Relaxed surfaces of PdO2 (P63mc)

Miller indices refer to the conventional cell with roughly a = 3.1 Å, c = 8.9 Å. A slab's termination, or an adsorbate's site, needn't be the most stable one. Unless it was free, the lattice is the bulk crystal's, which may come from another functional.

A (10-10) slab (16 O and 8 Pd atoms), relaxed in RPBE:
24
Lattice="3.053 0 0 0 8.8032 0 0 0 24.856" pbc="T T F"
O 0 2.873 6.633
Pd 1.527 2.219 7.64
O 1.527 5.969 7.903
O 0 1.246 8.603
Pd 0 6.612 8.92
O 1.527 3.166 9.495
O 1.527 7.548 9.9
Pd 0 2.196 10.421
O 0 5.626 10.751
O 1.527 1.222 11.334
Pd 1.527 6.584 11.695
O 0 3.157 12.248
O 0 7.559 12.608
Pd 1.527 2.182 13.161
O 1.527 5.624 13.522
O 0 1.224 14.105
Pd 0 6.597 14.435
O 1.527 3.146 14.956
O 1.527 7.567 15.361
Pd 0 2.21 15.936
O 0 5.647 16.253
O 1.527 1.568 16.953
Pd 1.527 6.62 17.216
O 0 7.275 18.223

A (10-10) slab with OH added as an adsorbate (1 H, 33 O and 16 Pd atoms), relaxed in RPBE with the first 26 atoms held:
50
Lattice="6.1061 0 0 0 8.8032 0 0 0 24.856" pbc="T T F"
O 0 2.873 5.383
O 3.053 2.873 5.383
Pd 1.527 2.219 6.39
Pd 4.58 2.219 6.39
O 1.527 5.969 6.653
O 4.58 5.969 6.653
O 0 1.246 7.353
O 3.053 1.246 7.353
Pd 0 6.612 7.67
Pd 3.053 6.612 7.67
O 1.527 3.166 8.245
O 4.58 3.166 8.245
O 1.527 7.548 8.65
O 4.58 7.548 8.65
Pd 0 2.196 9.171
Pd 3.053 2.196 9.171
O 0 5.626 9.501
O 3.053 5.626 9.501
O 1.527 1.222 10.084
O 4.58 1.222 10.084
Pd 1.527 6.584 10.445
Pd 4.58 6.584 10.445
O 0 3.157 10.998
O 3.053 3.157 10.998
O 0 7.559 11.358
O 3.053 7.559 11.358
Pd 1.527 2.181 11.912
Pd 4.58 2.181 11.908
O 1.526 5.624 12.273
O 4.579 5.626 12.273
O 0.013 1.221 12.838
O 3.041 1.221 12.838
Pd 3.054 6.598 13.185
Pd 6.105 6.598 13.185
O 1.527 3.15 13.702
O 4.58 3.205 13.678
O 1.526 7.564 14.113
O 4.579 7.575 14.111
Pd 3.085 2.293 14.698
Pd 6.074 2.293 14.698
O 3.061 5.641 15.004
O 6.097 5.641 15.004
O 1.527 1.356 15.695
O 4.58 1.719 15.778
Pd 1.526 6.615 15.957
Pd 4.579 6.638 15.961
O 0.009 7.317 16.962
O 3.043 7.318 16.962
O 1.528 1.746 17.087
H 1.533 0.856 17.506

A (10-10) slab with OH added as an adsorbate (1 H, 33 O and 16 Pd atoms), relaxed in RPBE with the first 26 atoms held:
50
Lattice="6.1061 0 0 0 8.8032 0 0 0 24.856" pbc="T T F"
O 0 2.873 5.383
O 3.053 2.873 5.383
Pd 1.527 2.219 6.39
Pd 4.58 2.219 6.39
O 1.527 5.969 6.653
O 4.58 5.969 6.653
O 0 1.246 7.353
O 3.053 1.246 7.353
Pd 0 6.612 7.67
Pd 3.053 6.612 7.67
O 1.527 3.166 8.245
O 4.58 3.166 8.245
O 1.527 7.548 8.65
O 4.58 7.548 8.65
Pd 0 2.196 9.171
Pd 3.053 2.196 9.171
O 0 5.626 9.501
O 3.053 5.626 9.501
O 1.527 1.222 10.084
O 4.58 1.222 10.084
Pd 1.527 6.584 10.445
Pd 4.58 6.584 10.445
O 0 3.157 10.998
O 3.053 3.157 10.998
O 0 7.559 11.358
O 3.053 7.559 11.358
Pd 1.527 2.182 11.912
Pd 4.58 2.184 11.913
O 4.579 5.61 12.246
O 1.525 5.614 12.265
O 3.055 1.227 12.861
O 6.105 1.228 12.863
Pd 0.009 6.579 13.184
Pd 3.044 6.58 13.18
O 1.529 3.149 13.704
O 4.58 3.15 13.707
O 1.527 7.549 14.128
O 4.577 7.554 14.086
Pd 0.002 2.217 14.685
Pd 3.054 2.212 14.683
O 3.076 5.579 14.953
O 6.1 5.584 14.961
O 1.528 1.554 15.684
O 4.581 1.562 15.692
Pd 4.591 6.627 15.879
Pd 1.546 6.469 15.971
O 3.055 7.427 16.765
O 6.101 7.343 16.857
O 1.527 5.07 17.352
H 1.052 5.453 18.116

A (10-10) slab with O2H added as an adsorbate (1 H, 34 O and 16 Pd atoms), relaxed in RPBE with the first 26 atoms held:
51
Lattice="6.1061 0 0 0 8.8032 0 0 0 24.856" pbc="T T F"
O 0 2.873 5.383
O 3.053 2.873 5.383
Pd 1.527 2.219 6.39
Pd 4.58 2.219 6.39
O 1.527 5.969 6.653
O 4.58 5.969 6.653
O 0 1.246 7.353
O 3.053 1.246 7.353
Pd 0 6.612 7.67
Pd 3.053 6.612 7.67
O 1.527 3.166 8.245
O 4.58 3.166 8.245
O 1.527 7.548 8.65
O 4.58 7.548 8.65
Pd 0 2.196 9.171
Pd 3.053 2.196 9.171
O 0 5.626 9.501
O 3.053 5.626 9.501
O 1.527 1.222 10.084
O 4.58 1.222 10.084
Pd 1.527 6.584 10.445
Pd 4.58 6.584 10.445
O 0 3.157 10.998
O 3.053 3.157 10.998
O 0 7.559 11.358
O 3.053 7.559 11.358
Pd 1.53 2.182 11.914
Pd 4.589 2.181 11.908
O 1.516 5.627 12.275
O 4.572 5.628 12.275
O 0.017 1.223 12.837
O 3.047 1.224 12.843
Pd 3.042 6.601 13.185
Pd 6.094 6.6 13.187
O 1.56 3.155 13.701
O 4.607 3.21 13.666
O 1.514 7.569 14.115
O 4.565 7.575 14.115
Pd 0.017 2.332 14.726
Pd 3.132 2.286 14.679
O 6.076 5.632 15.003
O 3.031 5.652 15.006
O 1.587 1.415 15.742
O 4.612 1.738 15.78
Pd 1.493 6.617 15.96
Pd 4.553 6.631 15.961
O 3.018 7.347 16.965
O 6.077 7.27 16.977
O 1.803 1.911 17.124
H 2.41 0.192 17.709
O 1.69 0.824 18.004

A (10-10) slab with O2H added as an adsorbate (1 H, 34 O and 16 Pd atoms), relaxed in RPBE with the first 26 atoms held:
51
Lattice="6.1061 0 0 0 8.8032 0 0 0 24.856" pbc="T T F"
O 0 2.873 5.383
O 3.053 2.873 5.383
Pd 1.527 2.219 6.39
Pd 4.58 2.219 6.39
O 1.527 5.969 6.653
O 4.58 5.969 6.653
O 0 1.246 7.353
O 3.053 1.246 7.353
Pd 0 6.612 7.67
Pd 3.053 6.612 7.67
O 1.527 3.166 8.245
O 4.58 3.166 8.245
O 1.527 7.548 8.65
O 4.58 7.548 8.65
Pd 0 2.196 9.171
Pd 3.053 2.196 9.171
O 0 5.626 9.501
O 3.053 5.626 9.501
O 1.527 1.222 10.084
O 4.58 1.222 10.084
Pd 1.527 6.584 10.445
Pd 4.58 6.584 10.445
O 0 3.157 10.998
O 3.053 3.157 10.998
O 0 7.559 11.358
O 3.053 7.559 11.358
Pd 1.512 2.176 11.914
Pd 4.585 2.175 11.92
O 1.525 5.614 12.261
O 4.585 5.612 12.261
O 3.066 1.196 12.816
O 6.102 1.199 12.841
Pd 0.002 6.595 13.17
Pd 3.055 6.58 13.174
O 1.482 3.146 13.737
O 4.524 3.1 13.742
O 4.576 7.546 14.093
O 1.535 7.56 14.097
Pd 2.948 2.104 14.642
Pd 6.065 2.231 14.757
O 0.009 5.649 14.965
O 3.053 5.623 14.987
O 4.524 1.145 15.589
O 1.521 1.412 15.679
Pd 1.53 6.608 15.944
Pd 4.584 6.597 15.941
O 5.954 3.423 16.481
H 4.51 1.298 16.557
O 0 7.277 16.944
O 3.061 7.258 16.958
O 5.812 2.806 17.573

A (10-10) slab (32 O and 16 Pd atoms), relaxed in RPBE with the first 26 atoms held:
48
Lattice="6.1061 0 0 0 8.8032 0 0 0 24.856" pbc="T T F"
O 0 2.873 5.383
O 3.053 2.873 5.383
Pd 1.527 2.219 6.39
Pd 4.58 2.219 6.39
O 1.527 5.969 6.653
O 4.58 5.969 6.653
O 0 1.246 7.353
O 3.053 1.246 7.353
Pd 0 6.612 7.67
Pd 3.053 6.612 7.67
O 1.527 3.166 8.245
O 4.58 3.166 8.245
O 1.527 7.548 8.65
O 4.58 7.548 8.65
Pd 0 2.196 9.171
Pd 3.053 2.196 9.171
O 0 5.626 9.501
O 3.053 5.626 9.501
O 1.527 1.222 10.084
O 4.58 1.222 10.084
Pd 1.527 6.584 10.445
Pd 4.58 6.584 10.445
O 0 3.157 10.998
O 3.053 3.157 10.998
O 0 7.559 11.358
O 3.053 7.559 11.358
Pd 1.527 2.183 11.912
Pd 4.58 2.183 11.912
O 1.526 5.626 12.274
O 4.579 5.626 12.274
O 0 1.229 12.861
O 3.054 1.228 12.859
Pd 3.052 6.602 13.186
Pd 6.105 6.602 13.186
O 1.527 3.154 13.704
O 4.58 3.153 13.706
O 1.526 7.575 14.11
O 4.578 7.575 14.109
Pd 0 2.218 14.685
Pd 3.053 2.219 14.685
O 3.052 5.657 15.005
O 6.104 5.658 15.005
O 1.527 1.572 15.7
O 4.581 1.572 15.701
Pd 1.525 6.632 15.968
Pd 4.578 6.633 15.968
O 3.051 7.286 16.975
O 6.104 7.288 16.974
